Relaxed structures from a DFT study of these cases:
- a 2-atom Cu cluster on α-cristobalite SiO2(101) with 4.9 single silanols per nm²
- a single Cu adatom on α-cristobalite SiO2(101) with 4.9 single silanols per nm²
- a 3-atom Cu cluster on α-cristobalite SiO2(101) with 4.9 single silanols per nm²
- a 4-atom Cu cluster on α-cristobalite SiO2(101) with 4.9 single silanols per nm²
- a 5-atom Cu cluster on α-cristobalite SiO2(101) with 4.9 single silanols per nm²
- a 6-atom Cu cluster on α-cristobalite SiO2(101) with 4.9 single silanols per nm²

They can include metastable forms and reference structures, such as a clean host or a free molecule. Learned potentials proposed many of the starting structures, and made any amorphous part.

A slab (Cu6H16O64Si32), relaxed in PBEsol with the first 40 atoms held:
118
Lattice="12.8567 0 0 -2.0524 12.6918 0 0 0 26.8" pbc="T T F"
H 7.08 2.814 2
H 3.353 5.987 2
H -0.375 9.16 2
H 8.755 12.333 2
H 1.73 0.184 2.474
H 10.859 3.357 2.474
H 7.132 6.53 2.474
H 3.405 9.703 2.474
O 5.86 1.102 3.332
O 2.133 4.275 3.332
O 11.262 7.448 3.332
O 7.535 10.621 3.332
Si 6.589 2.542 3.355
Si 2.862 5.715 3.355
Si -0.866 8.888 3.355
Si 8.264 12.061 3.355
Si 2.254 0.294 3.843
O 9.267 0.518 3.774
Si 11.383 3.467 3.843
O 5.539 3.691 3.774
Si 7.656 6.64 3.843
O 1.812 6.864 3.774
Si 3.929 9.813 3.843
O 10.941 10.037 3.774
O 0 2.816 3.898
O 9.129 5.989 3.898
O 5.402 9.162 3.898
O 1.675 12.335 3.898
Si 5.232 0.017 4.345
O 2.383 1.84 4.29
Si 1.505 3.19 4.345
O 11.512 5.013 4.29
Si 10.634 6.363 4.345
O 7.785 8.186 4.29
Si 6.907 9.536 4.345
O 4.058 11.359 4.29
O 7.806 2.578 4.414
O 4.078 5.75 4.414
O 0.351 8.923 4.414
O 9.48 12.096 4.414
Si 9.111 1.722 4.859
O 10.415 2.679 4.881
Si 5.379 4.885 4.863
O 6.68 5.851 4.881
Si 1.658 8.068 4.866
O 2.962 9.028 4.878
Si 10.776 11.233 4.865
O -0.77 12.188 4.881
O 5.297 0.651 5.834
O 1.481 3.82 5.845
O 10.681 7.002 5.832
O 6.884 10.179 5.841
O 5.191 4.252 6.347
O 8.936 1.155 6.371
O 1.525 7.519 6.386
O 10.521 10.643 6.355
O 9.191 5.34 7.23
O 1.734 11.699 7.222
Si 4.594 0.409 7.269
Si 0.889 3.593 7.342
Si 10.011 6.743 7.279
Si 6.293 9.962 7.329
O 0.143 2.15 7.376
O 5.525 8.533 7.383
O 3.586 1.634 7.574
O 8.977 7.956 7.598
O -0.14 4.784 7.737
O 5.268 11.154 7.737
Si 9.468 1.389 7.891
Si 5.698 4.449 7.88
Si 1.977 7.768 7.934
Si 11.073 10.81 7.879
O -0.311 10.152 7.989
O 10.905 0.706 8.147
O 7.181 3.846 8.123
O 5.823 6.033 8.194
O 3.443 7.124 8.235
O 9.616 2.953 8.277
O 2.104 9.337 8.317
O -1.633 12.369 8.276
O 5.738 0.422 8.433
O 2.106 3.656 8.414
Si 8.714 4.296 8.386
O 11.144 6.745 8.433
Si 5.015 7.404 8.428
O 7.5 10.018 8.409
Si 1.18 10.673 8.362
Si 12.457 1.066 8.468
Si 3.375 2.714 8.777
Si -0.34 5.963 8.85
Si 8.766 9.066 8.763
Si 5.063 12.363 8.797
O 8.385 0.664 8.87
O 4.681 3.684 8.885
O 0.899 7.004 8.855
O 10.075 10.013 8.896
O 1.264 11.517 9.76
O 8.899 4.994 9.857
O -0.259 1.618 9.985
O 5.365 7.881 9.978
O 8.29 8.314 10.149
H 3.233 0.974 10.182
O 3.02 1.932 10.162
H 6.324 8.035 10.187
H 0.641 1.841 10.292
H 9.772 4.866 10.274
O -0.55 5.35 10.34
H 8.697 7.443 10.326
O 4.884 11.814 10.362
H 1.226 10.971 10.614
H 5.68 11.894 10.916
H -0.025 5.811 11.051
Cu 3.864 8.316 11.208
Cu 3.505 10.64 11.189
Cu 2.139 6.874 12.043
Cu 1.899 9.212 12.001
Cu -0.175 10.152 12.314
Cu 0.07 7.848 12.421

A slab (Cu6H16O64Si32), relaxed in rev-vdW-DF2 with the first 40 atoms held:
118
Lattice="12.8567 0 0 -2.0524 12.6918 0 0 0 26.8" pbc="T T F"
H 7.08 2.814 2
H 3.353 5.987 2
H -0.375 9.16 2
H 8.755 12.333 2
H 1.73 0.184 2.474
H 10.859 3.357 2.474
H 7.132 6.53 2.474
H 3.405 9.703 2.474
O 5.86 1.102 3.332
O 2.133 4.275 3.332
O 11.262 7.448 3.332
O 7.535 10.621 3.332
Si 6.589 2.542 3.355
Si 2.862 5.715 3.355
Si -0.866 8.888 3.355
Si 8.264 12.061 3.355
Si 2.254 0.294 3.843
O 9.267 0.518 3.774
Si 11.383 3.467 3.843
O 5.539 3.691 3.774
Si 7.656 6.64 3.843
O 1.812 6.864 3.774
Si 3.929 9.813 3.843
O 10.941 10.037 3.774
O 0 2.816 3.898
O 9.129 5.989 3.898
O 5.402 9.162 3.898
O 1.675 12.335 3.898
Si 5.232 0.017 4.345
O 2.383 1.84 4.29
Si 1.505 3.19 4.345
O 11.512 5.013 4.29
Si 10.634 6.363 4.345
O 7.785 8.186 4.29
Si 6.907 9.536 4.345
O 4.058 11.359 4.29
O 7.806 2.578 4.414
O 4.078 5.75 4.414
O 0.351 8.923 4.414
O 9.48 12.096 4.414
Si 9.109 1.718 4.862
O 10.416 2.678 4.891
Si 5.378 4.882 4.869
O 6.682 5.851 4.891
Si 1.656 8.064 4.872
O 2.963 9.026 4.889
Si 10.775 11.231 4.869
O -0.767 12.187 4.891
O 5.296 0.664 5.835
O 1.495 3.834 5.842
O 10.669 7.014 5.833
O 6.89 10.188 5.842
O 8.92 1.117 6.361
O 5.187 4.237 6.35
O 1.505 7.493 6.387
O 10.512 10.63 6.355
O 9.198 5.342 7.247
O 1.761 11.686 7.22
Si 4.601 0.414 7.276
Si 0.888 3.601 7.333
Si 10.005 6.757 7.287
Si 6.291 9.962 7.33
O 0.153 2.147 7.359
O 5.531 8.523 7.372
O 3.579 1.629 7.599
O 8.967 7.966 7.624
O -0.157 4.789 7.71
O 5.251 11.147 7.738
Si 9.487 1.352 7.871
Si 5.722 4.432 7.878
Si 1.988 7.728 7.93
Si 11.097 10.801 7.868
O -0.291 10.116 7.951
O 10.927 0.651 8.091
O 7.202 3.802 8.098
O 9.658 2.924 8.226
O 5.873 6.021 8.183
O 3.457 7.068 8.198
O 2.132 9.303 8.31
Si 1.201 10.639 8.341
O -1.578 12.365 8.253
O 5.747 0.432 8.445
Si 12.471 1.044 8.438
O 2.101 3.669 8.418
Si 8.738 4.256 8.376
O 11.152 6.772 8.435
Si 5.027 7.376 8.407
O 7.493 10.024 8.423
Si 3.374 2.729 8.791
Si -0.349 5.954 8.843
Si 8.774 9.09 8.787
Si 5.069 12.357 8.809
O 8.407 0.646 8.872
O 4.691 3.689 8.892
O 0.914 6.975 8.876
O 10.093 10.032 8.901
O 1.26 11.474 9.748
O 8.911 4.902 9.873
O 12.559 1.596 9.964
O 5.324 7.86 9.97
O 3.015 1.97 10.193
H 6.268 7.999 10.221
O 8.325 8.377 10.203
H 3.262 1.026 10.256
H 0.584 1.822 10.316
H 9.787 4.789 10.288
O -0.586 5.292 10.314
O 4.904 11.795 10.373
H 8.821 7.587 10.484
H 1.165 10.947 10.596
H 5.7 11.898 10.924
H -0.067 5.698 11.052
Cu 3.81 8.253 11.276
Cu 3.507 10.612 11.289
Cu 1.851 9.191 12.101
Cu 2.082 6.799 12.172
Cu -0.261 10.15 12.37
Cu -0.017 7.811 12.479

A slab (Cu6H16O64Si32), relaxed in PBEsol with the first 40 atoms held:
118
Lattice="12.8567 0 0 -2.0524 12.6918 0 0 0 26.8" pbc="T T F"
H 7.08 2.814 2
H 3.353 5.987 2
H -0.375 9.16 2
H 8.755 12.333 2
H 1.73 0.184 2.474
H 10.859 3.357 2.474
H 7.132 6.53 2.474
H 3.405 9.703 2.474
O 5.86 1.102 3.332
O 2.133 4.275 3.332
O 11.262 7.448 3.332
O 7.535 10.621 3.332
Si 6.589 2.542 3.355
Si 2.862 5.715 3.355
Si -0.866 8.888 3.355
Si 8.264 12.061 3.355
Si 2.254 0.294 3.843
O 9.267 0.518 3.774
Si 11.383 3.467 3.843
O 5.539 3.691 3.774
Si 7.656 6.64 3.843
O 1.812 6.864 3.774
Si 3.929 9.813 3.843
O 10.941 10.037 3.774
O 0 2.816 3.898
O 9.129 5.989 3.898
O 5.402 9.162 3.898
O 1.675 12.335 3.898
Si 5.232 0.017 4.345
O 2.383 1.84 4.29
Si 1.505 3.19 4.345
O 11.512 5.013 4.29
Si 10.634 6.363 4.345
O 7.785 8.186 4.29
Si 6.907 9.536 4.345
O 4.058 11.359 4.29
O 7.806 2.578 4.414
O 4.078 5.75 4.414
O 0.351 8.923 4.414
O 9.48 12.096 4.414
Si 9.108 1.718 4.866
O 10.413 2.678 4.879
Si 5.382 4.889 4.867
O 6.683 5.853 4.881
Si 1.653 8.066 4.856
O 2.961 9.018 4.884
Si 10.779 11.235 4.866
O -0.769 12.191 4.88
O 5.285 0.664 5.826
O 1.507 3.821 5.844
O 10.667 7.012 5.829
O 6.904 10.18 5.833
O 8.926 1.151 6.373
O 5.201 4.321 6.378
O 1.463 7.482 6.366
O 10.572 10.645 6.364
Si 4.621 0.464 7.285
Si 0.906 3.617 7.336
O 9.224 5.36 7.276
Si 10.013 6.777 7.288
Si 6.29 10.003 7.318
O 1.723 11.771 7.28
O 0.112 2.206 7.388
O 5.514 8.569 7.375
O 3.624 1.705 7.58
O 8.992 7.99 7.626
O -0.083 4.867 7.674
O 5.269 11.206 7.663
Si 9.441 1.366 7.906
Si 5.709 4.521 7.914
Si 1.99 7.776 7.869
Si 11.097 10.855 7.893
O 10.901 0.708 8.126
O 7.185 3.908 8.147
O 3.431 7.092 8.142
O -0.284 10.205 8.079
O 2.141 9.345 8.199
O 9.595 2.939 8.27
O 5.834 6.101 8.279
O -1.614 12.422 8.256
O 5.772 0.481 8.425
O 2.102 3.682 8.429
Si 8.732 4.3 8.415
O 11.185 6.814 8.413
Si 4.981 7.458 8.418
O 7.496 10.041 8.399
Si 1.236 10.691 8.388
Si 12.437 1.097 8.464
Si 3.395 2.768 8.79
Si -0.353 5.968 8.831
Si 8.769 9.116 8.78
Si 5.054 12.331 8.834
O 8.384 0.634 8.889
O 4.677 3.765 8.908
O 0.914 7.054 8.902
O 10.082 10.068 8.898
O 1.485 11.391 9.842
O 8.942 4.969 9.893
O 12.563 1.638 9.986
O 5.135 8.033 9.971
O 3.046 1.999 10.184
O 8.328 8.401 10.187
H 3.363 1.08 10.276
H 0.598 1.869 10.306
H 9.811 4.806 10.307
O -0.562 5.26 10.27
H 6.051 8.246 10.263
O 4.879 11.673 10.304
H 8.736 7.54 10.392
H 3.985 11.354 10.533
H 1.339 10.769 10.624
Cu 1.168 7.802 10.74
H -0.221 5.76 11.066
Cu 3.565 8.314 11.202
Cu -0.387 9.435 11.616
Cu 1.784 9.21 12.413
Cu 2.28 6.852 12.599
Cu 0.023 7.416 12.772

A slab (Cu6H16O64Si32), relaxed in rev-vdW-DF2 with the first 40 atoms held:
118
Lattice="12.8567 0 0 -2.0524 12.6918 0 0 0 26.8" pbc="T T F"
H 7.08 2.814 2
H 3.353 5.987 2
H -0.375 9.16 2
H 8.755 12.333 2
H 1.73 0.184 2.474
H 10.859 3.357 2.474
H 7.132 6.53 2.474
H 3.405 9.703 2.474
O 5.86 1.102 3.332
O 2.133 4.275 3.332
O 11.262 7.448 3.332
O 7.535 10.621 3.332
Si 6.589 2.542 3.355
Si 2.862 5.715 3.355
Si -0.866 8.888 3.355
Si 8.264 12.061 3.355
Si 2.254 0.294 3.843
O 9.267 0.518 3.774
Si 11.383 3.467 3.843
O 5.539 3.691 3.774
Si 7.656 6.64 3.843
O 1.812 6.864 3.774
Si 3.929 9.813 3.843
O 10.941 10.037 3.774
O 0 2.816 3.898
O 9.129 5.989 3.898
O 5.402 9.162 3.898
O 1.675 12.335 3.898
Si 5.232 0.017 4.345
O 2.383 1.84 4.29
Si 1.505 3.19 4.345
O 11.512 5.013 4.29
Si 10.634 6.363 4.345
O 7.785 8.186 4.29
Si 6.907 9.536 4.345
O 4.058 11.359 4.29
O 7.806 2.578 4.414
O 4.078 5.75 4.414
O 0.351 8.923 4.414
O 9.48 12.096 4.414
Si 9.106 1.715 4.87
O 10.415 2.676 4.89
Si 5.379 4.886 4.872
O 6.685 5.852 4.891
Si 1.651 8.062 4.862
O 2.963 9.018 4.895
Si 10.778 11.233 4.872
O -0.767 12.191 4.89
O 5.282 0.68 5.825
O 1.521 3.83 5.841
O 10.665 7.019 5.833
O 6.907 10.187 5.835
O 8.905 1.125 6.369
O 5.183 4.303 6.378
O 1.453 7.462 6.368
O 10.564 10.633 6.368
Si 4.624 0.463 7.288
Si 0.907 3.616 7.327
O 9.234 5.346 7.281
Si 10.01 6.776 7.294
Si 6.287 9.993 7.319
O 1.759 11.743 7.266
O 0.134 2.189 7.376
O 5.526 8.546 7.364
O 3.6 1.682 7.607
O -0.105 4.856 7.648
O 8.979 7.981 7.641
O 5.25 11.186 7.673
Si 9.456 1.329 7.893
Si 5.723 4.492 7.908
Si 2.001 7.735 7.87
Si -1.74 10.835 7.891
O -0.263 10.169 8.047
O 10.921 0.657 8.067
O 7.198 3.854 8.101
O 3.447 7.042 8.124
O 2.165 9.306 8.212
O 9.628 2.907 8.251
O 5.871 6.075 8.272
O -1.575 12.405 8.259
O 5.781 0.491 8.428
Si 12.447 1.07 8.442
O 2.099 3.697 8.431
Si 8.743 4.258 8.398
O 11.186 6.817 8.423
Si 4.997 7.425 8.407
O 7.493 10.039 8.409
Si 1.257 10.659 8.368
Si 3.386 2.771 8.805
Si -0.357 5.947 8.822
Si 8.773 9.119 8.796
Si 5.054 12.323 8.842
O 8.407 0.603 8.895
O 4.688 3.747 8.915
O 0.925 7.019 8.913
O 10.099 10.059 8.905
O 1.485 11.367 9.827
O 8.92 4.907 9.893
O 12.509 1.621 9.969
O 5.13 8.006 9.964
O 3.022 2.027 10.212
O -0.564 5.191 10.243
O 8.343 8.421 10.218
H 3.367 1.125 10.347
H 0.519 1.874 10.333
H 6.039 8.209 10.276
O 4.877 11.667 10.319
H 9.754 4.695 10.35
H 8.81 7.613 10.49
H 1.31 10.777 10.615
H 3.988 11.348 10.555
Cu 1.141 7.782 10.798
H -0.258 5.656 11.066
Cu 3.561 8.293 11.275
Cu -0.453 9.408 11.701
Cu 1.759 9.193 12.5
Cu 2.26 6.779 12.663
Cu -0.032 7.335 12.837
